Relaxed structures from a DFT study of an O vacancy in a stack of amorphous HfO2 between W(110) electrodes with 6.2 more O per nm²

They can include metastable forms and reference structures, such as a clean host or a free molecule. Learned potentials proposed many of the starting structures, and made any amorphous part.

A periodic cell (Hf52O117W80), relaxed in r2SCAN:
249
Lattice="10.3903 0 0 -0.9665 10.9352 0 -1.0394 0.0606 28.8357" pbc="T T T"
W 0.13 2.027 0.036
W 7.894 2.568 0.025
W 5.172 3.367 -0.002
W 7.691 5.371 0.002
W 7.151 10.824 0.025
W 2.535 4.042 0.068
W -0.099 4.806 0.324
W 0.874 8.525 2.138
W 5.955 9.875 2.149
W 3.275 10.582 2.131
W 1.585 0.316 2.183
W 9.336 0.992 2.23
W 6.657 1.676 2.223
W 4.009 2.357 2.169
W 1.367 3.017 2.248
W 6.446 4.401 2.21
W 3.785 5.091 2.212
W 8.825 6.504 2.229
W 6.194 7.142 2.159
W 3.548 7.851 2.16
W 8.606 9.19 2.168
W 9.081 3.707 2.282
W 1.133 5.813 2.264
W 5.446 0.67 4.415
W 2.788 1.341 4.449
W 5.207 3.406 4.449
W 4.981 6.149 4.424
W 2.328 6.831 4.446
W 7.398 8.19 4.434
W 4.724 8.886 4.402
W 2.069 9.558 4.433
W -0.585 10.234 4.441
W 0.135 2.025 4.497
W 7.871 2.712 4.472
W 2.556 4.084 4.451
W -0.114 4.761 4.471
W 7.624 5.448 4.463
W -0.351 7.505 4.453
W 7.15 10.915 4.451
W 3.542 7.859 6.641
W 0.854 8.557 6.646
W 5.949 9.86 6.64
W 9.343 0.983 6.739
W 6.669 1.69 6.651
W 3.989 2.377 6.666
W 1.345 3.056 6.737
W 6.428 4.404 6.694
W 3.788 5.091 6.681
W 1.072 5.784 6.657
W 6.19 7.148 6.667
W 8.59 9.18 6.71
W 3.272 10.571 6.685
W 1.589 0.306 6.767
W 9.086 3.75 6.771
W 8.839 6.456 6.76
W 2.253 6.855 8.611
W 5.506 0.684 8.715
W 4.991 6.114 8.849
W 7.124 10.902 8.847
W 7.936 2.672 8.898
W 5.312 3.296 8.935
W 2.566 4.15 8.858
W -0.246 7.4 8.9
W 7.364 8.114 8.95
W 4.797 8.754 8.908
W -0.506 10.117 8.912
W 3.033 1.447 9.041
W 0.336 2.067 9.028
W 2.102 9.646 8.982
W 7.55 5.427 9.053
W -0.015 4.68 9.21
O 3.289 5.846 10.127
O 5.378 10.367 10.184
O 7.921 9.642 10.265
O 0.623 0.588 10.407
O 3.592 3.177 10.362
O 8.277 4.047 10.418
O 5.751 4.8 10.425
O 8.286 1.318 10.519
O 7.865 6.861 10.544
O 3.369 8.709 10.513
O 3.117 0.165 10.816
O 0.339 3.237 10.763
O 0.064 6.297 10.769
Hf 1.718 7.595 11.389
Hf 6.792 2.835 11.554
Hf 4.05 4.888 11.845
O -0.034 8.623 11.795
Hf 3.858 10.417 11.83
Hf 6.963 10.583 11.91
Hf 0.498 10.574 12.023
O 6.219 0.978 12.114
Hf 9.024 7.181 12.194
Hf -0.086 2.388 12.531
O 5.408 9.225 12.51
O 9.842 0.178 12.562
O 2.531 6.197 12.58
O 2.309 9.199 12.738
O 1.744 1.524 12.918
O 8.274 2.554 12.894
O 5.481 3.636 12.866
O 7.871 8.819 12.904
O 5.101 6.125 13.186
O 2.993 3.856 13.256
O 0.018 6.479 13.548
O 4.19 0.358 13.727
O 7.779 6.4 13.692
O -0.017 4.003 13.753
Hf 6.138 7.816 13.774
O 0.271 9.886 14.144
O 7.723 0.121 14.242
Hf 1.645 5.197 14.17
Hf 3.204 2.076 14.276
O -0.396 1.446 14.596
Hf 8.708 10.183 14.558
Hf 5.426 4.733 14.717
Hf 2.205 9.75 14.744
Hf 8.058 2.164 14.912
O 7.316 4.069 14.926
Hf 9.118 5.497 14.959
O 4.522 8.672 14.979
O 7.15 8.83 15.312
O 4.664 2.957 15.533
O 1.933 3.223 15.532
O 3.471 5.473 15.497
O 2.325 0.727 15.677
O 5.818 6.584 15.819
O 2.161 7.966 15.801
O 0.625 5.57 15.911
Hf 5.567 10.238 15.874
O -1.085 7.543 15.97
O 6.709 1.342 16.21
Hf 0.569 1.842 16.377
O 9.238 3 16.378
O 3.507 10.447 16.408
O 8.822 10.86 16.502
Hf 3.914 7.297 16.61
O 8.224 5.516 16.864
Hf 7.453 7.461 16.944
Hf 2.797 4.248 17.232
Hf 0.631 7.354 17.159
O 0.644 9.494 17.349
Hf 5.465 2.387 17.471
O 6.214 9.234 17.482
Hf 2.968 0.054 17.642
O 4.872 4.412 17.717
O 2.546 6.234 17.719
O 0.847 3.376 17.814
O 3.464 2.088 17.937
Hf 9.222 4.198 18.078
O 7.299 3.224 18.192
O 1.073 0.946 18.305
O -0.046 5.812 18.457
O 8.692 8.185 18.512
O 4.072 8.397 18.539
Hf -1.118 10.176 18.453
O 5.81 0.597 18.629
O 6.525 6.747 18.734
O 8.451 0.065 19.059
O 1.228 7.808 19.147
O 2.505 4.273 19.308
Hf 6.127 4.815 19.369
Hf 5.764 9.751 19.436
O 2.302 10.665 19.56
Hf 7.719 1.887 19.75
Hf 1.435 2.57 19.742
O -0.791 2.663 19.716
O 5.618 2.775 19.812
O 8.128 5.103 19.777
Hf 1.302 5.806 19.963
Hf 2.746 8.551 20.09
Hf 8.126 7.117 20.197
Hf 4.675 1.08 20.417
O -0.616 9.882 20.356
O 6.693 8.553 20.834
O 4.206 9.859 20.859
O 6.862 0.595 20.992
O 3.083 2.213 20.951
O 2.838 6.645 21
O -0.365 6.765 21.008
O 0.812 4.099 21.149
O 5.799 5.232 21.252
O 0.829 1.432 21.59
O 7.76 2.924 21.638
O 1.8 9.177 21.842
Hf 0.111 10.244 22.082
Hf -0.611 2.987 22.189
O 7.758 6.867 22.415
O 4.852 1.091 22.484
O 4.139 8.075 22.795
Hf 6.98 4.875 22.889
Hf 6.134 8.128 22.924
Hf 3.477 10.013 22.888
Hf 6.901 1.34 22.955
Hf 2.447 2.271 22.954
O 9.136 4.773 23.044
Hf 3.364 6.132 22.97
Hf -0.519 6.717 23.009
O 2.648 0.21 23.242
O 8.931 1.284 23.209
O -0.89 8.867 23.178
O 5.72 10.127 23.338
O 3.036 4.189 23.451
O 1.467 6.695 23.511
O 5.404 6.132 23.619
O 6.279 3.179 23.695
O 0.617 2.622 23.849
O 3.653 10.143 24.913
O 0.811 0.098 24.982
O 3.043 2.043 24.978
O -0.839 6.99 25.049
O 6.252 8.169 24.994
O 6.793 1.16 25.12
Hf -0.744 1.392 25.121
O 7.265 5.269 25.123
O 1.111 8.947 25.172
O 7.844 10.423 25.239
Hf -0.96 9.133 25.29
Hf 1.846 10.947 25.387
O 8.704 3.137 25.479
O 0.957 4.946 25.545
Hf 2.81 4.017 25.643
Hf 5.792 10.118 25.644
O 4.821 4.352 25.715
Hf 1.459 6.985 25.709
Hf 6.518 3.14 25.756
Hf 5.486 6.325 25.831
Hf -1.171 5.061 26.164
O -0.044 1.031 27.342
O 0.087 6.643 27.269
O 4.788 7.67 27.324
O 2.831 0.182 27.389
O 7.293 4.118 27.383
O 2.145 8.27 27.445
O -0.625 9.128 27.373
O 4.607 10.426 27.416
O 5.268 2.321 27.453
O 2.476 2.99 27.457
O 7.027 9.674 27.476
O -0.277 3.798 27.643
W 1.735 1.328 28.732
W -1.236 7.501 28.736
W 6.485 8.025 28.726
W 3.758 8.819 28.71
W 1.098 9.528 28.733
W -1.624 10.342 28.725
W 4.469 0.635 28.753
W 4.125 6.06 28.766
W 1.474 6.749 28.81

A periodic cell (Hf52O117W80), relaxed in HSE06:
249
Lattice="10.3903 0 0 -0.9665 10.9352 0 -1.0394 0.0606 28.8357" pbc="T T T"
W 7.853 2.586 0.032
W 5.134 3.371 0.026
W 7.669 5.382 0.008
W 2.487 6.714 0.002
W 7.114 10.833 0.044
W 0.11 2.049 0.073
W 2.505 4.059 0.095
W -0.118 4.832 0.358
W 3.251 10.601 2.149
W 1.563 0.332 2.204
W 9.311 1.013 2.24
W 6.635 1.693 2.24
W 3.986 2.373 2.187
W 6.423 4.416 2.219
W 3.756 5.105 2.231
W 8.799 6.524 2.238
W 6.172 7.152 2.172
W 3.524 7.866 2.174
W 0.851 8.541 2.156
W 8.58 9.209 2.189
W 5.933 9.89 2.163
W 1.344 3.032 2.264
W 9.054 3.725 2.292
W 1.108 5.829 2.286
W 5.422 0.69 4.422
W 4.958 6.169 4.427
W 7.377 8.207 4.436
W 4.7 8.906 4.409
W 2.047 9.576 4.45
W -0.606 10.249 4.446
W 2.766 1.355 4.463
W 0.112 2.039 4.503
W 7.847 2.726 4.473
W 5.182 3.423 4.459
W 2.535 4.099 4.459
W -0.139 4.777 4.472
W 7.599 5.462 4.461
W 2.305 6.848 4.461
W -0.374 7.522 4.462
W 7.128 10.931 4.46
W 3.514 7.874 6.642
W 5.924 9.88 6.625
W 9.325 0.99 6.728
W 6.644 1.708 6.655
W 3.971 2.392 6.678
W 1.324 3.068 6.743
W 6.41 4.424 6.684
W 3.767 5.101 6.683
W 1.045 5.798 6.658
W 6.166 7.168 6.654
W 0.826 8.57 6.661
W 8.573 9.191 6.71
W 3.256 10.584 6.698
W 1.568 0.315 6.776
W 9.065 3.76 6.755
W 8.827 6.47 6.756
W 2.22 6.863 8.592
W 5.503 0.703 8.717
W 2.567 4.169 8.839
W 4.973 6.141 8.819
W 7.111 10.926 8.839
W 7.942 2.696 8.869
W -0.29 7.387 8.922
W 7.345 8.149 8.896
W 4.785 8.79 8.895
W -0.52 10.134 8.918
W 3.039 1.469 9.039
W 0.32 2.064 9.036
W 5.304 3.325 8.952
W 7.523 5.432 9.022
W 2.098 9.662 8.998
W -0.055 4.651 9.22
O 3.268 5.875 10.114
O 7.949 9.655 10.21
O 5.406 10.377 10.163
O 3.604 3.208 10.346
O 5.789 4.908 10.348
O 0.652 0.601 10.404
O 8.325 4.088 10.366
O 8.054 6.924 10.399
O 8.314 1.313 10.481
O 3.399 8.714 10.493
O 3.139 0.147 10.794
O 0.338 3.217 10.752
O 0.131 6.241 10.756
Hf 1.784 7.557 11.371
Hf 6.853 2.757 11.525
Hf 4.094 4.876 11.796
O 0.032 8.557 11.817
Hf 3.894 10.4 11.807
Hf 7.006 10.537 11.901
Hf 0.532 10.525 11.988
O 6.283 0.935 12.132
Hf 9.094 7.13 12.175
O 9.886 0.127 12.54
Hf -0.03 2.339 12.519
O 5.454 9.201 12.485
O 2.577 6.153 12.572
O 2.363 9.171 12.711
O 5.565 3.653 12.769
O 1.795 1.482 12.895
O 8.338 2.507 12.865
O 7.912 8.769 12.868
O 5.152 6.111 13.147
O 3.098 3.827 13.253
O 0.062 6.428 13.546
O 4.225 0.327 13.705
O 0.049 3.955 13.741
O 7.839 6.363 13.661
Hf 6.192 7.782 13.756
O 0.323 9.848 14.118
O 7.785 0.068 14.217
Hf 1.711 5.143 14.159
Hf 3.233 2.038 14.268
Hf 8.76 10.145 14.547
O -0.353 1.393 14.573
Hf 5.468 4.695 14.653
Hf 2.257 9.721 14.717
Hf 8.098 2.118 14.882
O 7.361 4.024 14.872
Hf 9.172 5.455 14.935
O 4.567 8.647 14.941
O 7.211 8.787 15.305
O 4.755 2.889 15.447
O 1.996 3.182 15.524
O 3.531 5.443 15.473
O 2.357 0.672 15.669
O 5.872 6.547 15.761
O 2.229 7.959 15.8
Hf 5.608 10.192 15.84
O 0.701 5.522 15.896
O -1.017 7.499 16.026
O 6.756 1.281 16.178
O 9.271 2.94 16.34
Hf 0.607 1.78 16.363
O 3.548 10.431 16.402
O -1.521 10.813 16.492
Hf 3.994 7.27 16.579
O 8.259 5.465 16.813
Hf 7.5 7.413 16.954
Hf 2.774 4.256 17.249
Hf 0.724 7.301 17.162
Hf 5.462 2.322 17.39
O 0.657 9.424 17.395
O 6.17 9.163 17.452
Hf 2.009 10.936 17.644
O 4.863 4.324 17.685
O 2.647 6.249 17.677
O 0.884 3.307 17.774
O 3.492 2.038 17.922
Hf 9.264 4.15 18.026
O 7.275 3.151 18.148
O 1.093 0.893 18.288
O 0.055 5.732 18.413
Hf -1.124 10.099 18.465
O 6.462 6.659 18.641
O 8.571 8.143 18.623
O 4.079 8.432 18.612
O 5.839 0.624 18.658
O 7.469 10.937 19.045
O 1.24 7.741 19.189
O 2.425 4.284 19.313
Hf 6.192 4.722 19.266
Hf 5.722 9.716 19.421
O -0.784 2.611 19.609
O 8.195 5.038 19.59
O 2.32 10.648 19.556
Hf 7.729 1.839 19.731
Hf 1.394 2.545 19.733
O 5.639 2.807 19.913
Hf 1.209 5.795 20.051
Hf 2.738 8.54 20.135
Hf 7.918 6.974 20.282
Hf 4.671 1.093 20.417
O -0.577 9.948 20.353
O 6.568 8.497 20.852
O 4.183 9.884 20.892
O 6.871 0.581 21.007
O 3.041 2.19 20.953
O -0.492 6.714 21.028
O 6.251 5.501 21.121
O 2.786 6.618 21.068
O 0.765 4.059 21.181
O 0.786 1.461 21.637
O 7.817 2.88 21.62
O 1.784 9.223 21.859
Hf 0.101 10.293 22.091
Hf -0.622 3.002 22.274
O 4.844 1.125 22.486
O 7.752 6.989 22.572
O 4.062 8.115 22.845
Hf 6.9 1.362 22.939
Hf 3.447 10.064 22.907
Hf 2.417 2.311 22.972
Hf 7.001 4.954 22.97
Hf -0.57 6.806 23.042
Hf 6.059 8.16 22.95
O 9.104 4.827 23.079
Hf 3.28 6.191 23.056
O -0.868 8.935 23.225
O 2.617 0.251 23.275
O 8.917 1.297 23.277
O 5.69 10.152 23.368
O 2.982 4.23 23.473
O 5.352 6.14 23.572
O 1.406 6.762 23.571
O 6.305 3.22 23.673
O 0.597 2.647 23.91
O 3.624 10.211 24.933
O 3.018 2.089 24.993
O 6.133 8.189 25.031
O 0.783 0.147 25.053
O 6.771 1.194 25.122
O -0.861 7.039 25.094
Hf -0.791 1.415 25.181
O 7.227 5.316 25.157
O 1.095 8.997 25.234
Hf -0.966 9.179 25.34
O 7.814 10.436 25.285
Hf 2.787 0.064 25.417
O 8.673 3.18 25.495
O 0.923 4.986 25.591
Hf 2.776 4.051 25.686
O 4.795 4.364 25.705
Hf 5.755 10.155 25.665
Hf 6.489 3.161 25.755
Hf 1.421 7.024 25.759
Hf 5.441 6.339 25.88
Hf -1.198 5.096 26.214
O 0.055 6.685 27.309
O 2.808 0.198 27.427
O -0.052 1.035 27.414
O 7.225 4.116 27.393
O 4.751 7.675 27.383
O -0.641 9.153 27.429
O 4.576 10.429 27.446
O 5.219 2.321 27.49
O 2.443 3.003 27.49
O 2.119 8.293 27.492
O 7.004 9.687 27.515
O -0.316 3.816 27.674
W 6.452 8.042 28.746
W 3.731 8.835 28.738
W 4.441 0.651 28.766
W 1.715 1.356 28.754
W 4.094 6.081 28.787
W -1.258 7.525 28.771
W 1.083 9.559 28.758
W -1.661 10.36 28.759
